Relaxed surfaces of MnCoB2 (P-1)

Miller indices refer to the conventional cell with roughly a = 4.0 Å, b = 4.2 Å, c = 8.3 Å, alpha = 90.8°, beta = 75.2°, gamma = 75.2°. A slab's termination, or an adsorbate's site, needn't be the most stable one. Unless it was free, the lattice is the bulk crystal's, which may come from another functional.

A (001) slab (16 B, 8 Co and 8 Mn atoms), relaxed in RPBE:
32
Lattice="4.0302 0 0 1.071 4.0551 0 0 0 29.1813" pbc="T T F"
B 1.092 1.227 7.24
Co 1.201 3.337 7.442
B 3.191 3.874 7.709
Co 3.15 1.679 7.789
B 2.241 3.052 9.147
Mn 1.162 1.157 9.357
Mn 4.221 3.611 9.737
B 3.183 1.703 9.904
B 2.229 0.873 11.205
Mn 2.243 3.032 11.34
Mn 4.241 1.417 11.799
B 4.248 3.579 11.938
B 3.268 2.744 13.256
Co 2.251 0.851 13.355
Co 1.241 3.266 13.779
B 4.272 1.366 13.968
B 3.28 0.473 15.213
Co 3.352 2.629 15.402
Co 1.271 0.988 15.826
B 1.325 3.151 15.926
B 4.375 2.315 17.244
Mn 3.311 0.422 17.382
Mn 2.35 2.862 17.841
B 1.293 0.966 17.976
B 0.339 0.136 19.277
Mn 4.402 2.283 19.444
Mn 2.36 0.681 19.824
B 2.352 2.842 20.035
Co 0.372 0.159 21.392
B 1.401 2.019 21.472
Co 3.392 2.556 21.739
B 2.43 0.611 21.941

A (001) slab with O added as an adsorbate (48 B, 24 Co, 24 Mn and 1 O atoms, net moment 0.5 μB), relaxed in RPBE with the first 48 atoms held:
97
Lattice="5.1012 4.0551 0 -6.9894 4.0551 0 0 0 29.1813" pbc="T T F"
B 1.092 1.227 5.99
B -1.867 5.282 5.99
B 2.163 5.282 5.99
Co -2.829 3.337 6.192
Co 1.201 3.337 6.192
Co -1.758 7.392 6.192
Co -0.88 1.679 6.539
B -4.869 3.874 6.459
B -0.839 3.874 6.459
B 3.191 3.874 6.459
Co -3.84 5.734 6.539
Co 0.191 5.734 6.539
B -1.789 3.052 7.897
B 2.241 3.052 7.897
B -0.718 7.107 7.897
Mn 1.162 1.157 8.107
Mn -1.797 5.213 8.107
Mn 2.233 5.213 8.107
Mn -3.839 3.611 8.487
Mn 0.191 3.611 8.487
Mn 4.221 3.611 8.487
B -0.848 1.703 8.654
B -3.807 5.758 8.654
B 0.223 5.758 8.654
B -4.761 4.928 9.955
B -0.731 4.928 9.955
B 3.3 4.928 9.955
Mn -1.788 3.032 10.09
Mn 2.243 3.032 10.09
Mn -0.717 7.087 10.09
Mn 0.211 1.417 10.549
Mn -2.748 5.473 10.549
Mn 1.282 5.473 10.549
B -3.812 3.579 10.688
B 0.218 3.579 10.688
B 4.248 3.579 10.688
B -0.762 2.744 12.006
B 3.268 2.744 12.006
B 0.309 6.799 12.006
Co -4.739 4.906 12.105
Co -0.709 4.906 12.105
Co 3.322 4.906 12.105
Co -2.789 3.266 12.529
Co 1.241 3.266 12.529
Co -1.718 7.321 12.529
B 0.242 1.366 12.718
B -2.717 5.421 12.718
B 1.313 5.421 12.718
B -0.751 0.474 13.965
B -3.711 4.528 13.964
B 0.321 4.529 13.963
Co -0.678 2.63 14.15
Co -3.638 6.684 14.151
Co 0.392 6.684 14.154
Co -5.72 5.042 14.576
Co -1.689 5.043 14.575
Co 2.343 5.043 14.577
B -2.706 3.151 14.675
B 1.325 3.15 14.674
B -1.637 7.208 14.676
B -3.684 2.313 15.992
B 0.346 2.312 15.991
B -2.616 6.37 15.992
Mn -0.721 0.42 16.139
Mn -3.681 4.477 16.132
Mn 0.355 4.477 16.129
Mn -1.679 2.862 16.587
Mn 2.353 2.864 16.591
Mn -0.611 6.919 16.593
B -5.695 5.019 16.729
B -1.67 5.02 16.72
B 2.374 5.021 16.732
B -6.657 4.19 18.035
B -2.629 4.19 18.017
B 1.419 4.191 18.023
Mn -3.664 2.285 18.183
Mn 0.375 2.287 18.183
Mn -2.597 6.334 18.191
Mn -0.602 4.728 18.549
Mn -4.646 4.738 18.591
Mn 3.433 4.742 18.607
B -1.687 2.84 18.768
B 2.368 2.849 18.791
B -0.612 6.898 18.784
Co -2.589 4.22 20.131
Co 1.424 4.221 20.113
B -1.525 6.03 20.15
B 1.402 2.03 20.198
B -2.635 2.055 20.202
Co -6.592 4.224 20.177
Co -0.613 2.636 20.442
Co -3.6 6.531 20.534
Co 0.439 6.618 20.483
B -4.55 4.669 20.71
B -0.511 4.686 20.688
B 3.45 4.832 20.889
O 4.068 3.985 21.739

A (001) slab with O added as an adsorbate (48 B, 24 Co, 24 Mn and 1 O atoms, net moment 0.7 μB), relaxed in RPBE with the first 48 atoms held:
97
Lattice="5.1012 4.0551 0 -6.9894 4.0551 0 0 0 29.1813" pbc="T T F"
B 1.092 1.227 5.99
B -1.867 5.282 5.99
B 2.163 5.282 5.99
Co -2.829 3.337 6.192
Co 1.201 3.337 6.192
Co -1.758 7.392 6.192
Co -0.88 1.679 6.539
B -4.869 3.874 6.459
B -0.839 3.874 6.459
B 3.191 3.874 6.459
Co -3.84 5.734 6.539
Co 0.191 5.734 6.539
B -1.789 3.052 7.897
B 2.241 3.052 7.897
B -0.718 7.107 7.897
Mn 1.162 1.157 8.107
Mn -1.797 5.213 8.107
Mn 2.233 5.213 8.107
Mn -3.839 3.611 8.487
Mn 0.191 3.611 8.487
Mn 4.221 3.611 8.487
B -0.848 1.703 8.654
B -3.807 5.758 8.654
B 0.223 5.758 8.654
B -4.761 4.928 9.955
B -0.731 4.928 9.955
B 3.3 4.928 9.955
Mn -1.788 3.032 10.09
Mn 2.243 3.032 10.09
Mn -0.717 7.087 10.09
Mn 0.211 1.417 10.549
Mn -2.748 5.473 10.549
Mn 1.282 5.473 10.549
B -3.812 3.579 10.688
B 0.218 3.579 10.688
B 4.248 3.579 10.688
B -0.762 2.744 12.006
B 3.268 2.744 12.006
B 0.309 6.799 12.006
Co -4.739 4.906 12.105
Co -0.709 4.906 12.105
Co 3.322 4.906 12.105
Co -2.789 3.266 12.529
Co 1.241 3.266 12.529
Co -1.718 7.321 12.529
B 0.242 1.366 12.718
B -2.717 5.421 12.718
B 1.313 5.421 12.718
B -0.751 0.474 13.963
B -3.71 4.53 13.967
B 0.322 4.528 13.963
Co -0.677 2.63 14.152
Co -3.639 6.683 14.153
Co 0.392 6.684 14.15
Co -5.719 5.043 14.577
Co -1.688 5.045 14.578
Co 2.343 5.044 14.574
B 1.326 3.15 14.678
B -2.707 3.152 14.675
B -1.637 7.207 14.674
B -3.684 2.315 15.99
B 0.348 2.313 15.996
B -2.617 6.371 15.993
Mn -0.72 0.419 16.131
Mn -3.681 4.479 16.138
Mn 0.352 4.474 16.128
Mn -1.678 2.863 16.588
Mn 2.352 2.861 16.605
Mn -0.61 6.923 16.587
B -5.685 5.022 16.736
B -1.67 5.023 16.722
B 2.362 5.018 16.723
B -6.649 4.195 18.014
B -2.631 4.199 18.022
B 1.411 4.184 18.031
Mn -3.663 2.289 18.176
Mn 0.366 2.283 18.185
Mn -2.598 6.338 18.191
Mn -0.6 4.739 18.56
Mn 3.424 4.741 18.57
Mn -4.639 4.756 18.65
B -1.683 2.843 18.758
B 2.344 2.834 18.83
B -0.606 6.899 18.763
Co -6.661 4.205 20.082
Co -2.579 4.206 20.11
Co 1.427 4.25 20.124
B -2.641 2.04 20.209
B -1.547 6.088 20.202
B 1.338 2.083 20.439
Co -0.656 2.594 20.473
Co 0.429 6.596 20.476
Co -3.5 6.748 20.521
B -0.535 4.681 20.683
B 3.515 4.735 20.697
B -4.557 4.537 20.85
O -4.845 5.679 21.65

A (001) slab (48 B, 24 Co and 24 Mn atoms), relaxed in RPBE with the first 48 atoms held:
96
Lattice="5.1012 4.0551 0 -6.9894 4.0551 0 0 0 29.1813" pbc="T T F"
B 1.092 1.227 5.99
B -1.867 5.282 5.99
B 2.163 5.282 5.99
Co -2.829 3.337 6.192
Co 1.201 3.337 6.192
Co -1.758 7.392 6.192
Co -0.88 1.679 6.539
B -4.869 3.874 6.459
B -0.839 3.874 6.459
B 3.191 3.874 6.459
Co -3.84 5.734 6.539
Co 0.191 5.734 6.539
B -1.789 3.052 7.897
B 2.241 3.052 7.897
B -0.718 7.107 7.897
Mn 1.162 1.157 8.107
Mn -1.797 5.213 8.107
Mn 2.233 5.213 8.107
Mn -3.839 3.611 8.487
Mn 0.191 3.611 8.487
Mn 4.221 3.611 8.487
B -0.848 1.703 8.654
B -3.807 5.758 8.654
B 0.223 5.758 8.654
B -4.761 4.928 9.955
B -0.731 4.928 9.955
B 3.3 4.928 9.955
Mn -1.788 3.032 10.09
Mn 2.243 3.032 10.09
Mn -0.717 7.087 10.09
Mn 0.211 1.417 10.549
Mn -2.748 5.473 10.549
Mn 1.282 5.473 10.549
B -3.812 3.579 10.688
B 0.218 3.579 10.688
B 4.248 3.579 10.688
B -0.762 2.744 12.006
B 3.268 2.744 12.006
B 0.309 6.799 12.006
Co -4.739 4.906 12.105
Co -0.709 4.906 12.105
Co 3.322 4.906 12.105
Co -2.789 3.266 12.529
Co 1.241 3.266 12.529
Co -1.718 7.321 12.529
B 0.242 1.366 12.718
B -2.717 5.421 12.718
B 1.313 5.421 12.718
B -0.75 0.473 13.964
B -3.708 4.528 13.964
B 0.322 4.528 13.964
Co -0.678 2.628 14.152
Co -3.637 6.683 14.152
Co 0.393 6.683 14.152
Co -5.718 5.043 14.577
Co -1.687 5.043 14.578
Co 2.343 5.043 14.577
B -2.705 3.15 14.676
B 1.325 3.15 14.676
B -1.634 7.205 14.676
B -3.685 2.315 15.994
B 0.345 2.314 15.994
B -2.614 6.37 15.994
Mn -0.719 0.421 16.132
Mn -3.678 4.476 16.132
Mn 0.352 4.476 16.132
Mn -1.679 2.862 16.592
Mn 2.351 2.862 16.592
Mn -0.608 6.917 16.592
B -5.696 5.021 16.727
B -1.666 5.021 16.727
B 2.365 5.021 16.727
B -6.65 4.191 18.029
B -2.62 4.191 18.029
B 1.411 4.191 18.028
Mn -3.658 2.283 18.194
Mn 0.372 2.283 18.194
Mn -2.587 6.338 18.195
Mn -4.629 4.735 18.575
Mn -0.599 4.736 18.575
Mn 3.431 4.736 18.574
B -1.678 2.842 18.785
B 2.352 2.842 18.785
B -0.608 6.897 18.785
Co -6.617 4.218 20.143
Co -2.587 4.217 20.143
Co 1.443 4.217 20.143
B -2.628 2.022 20.223
B 1.402 2.022 20.223
B -1.557 6.077 20.223
Co -0.638 2.559 20.489
Co -3.598 6.614 20.487
Co 0.433 6.614 20.488
B -4.559 4.668 20.692
B -0.529 4.668 20.692
B 3.501 4.668 20.692
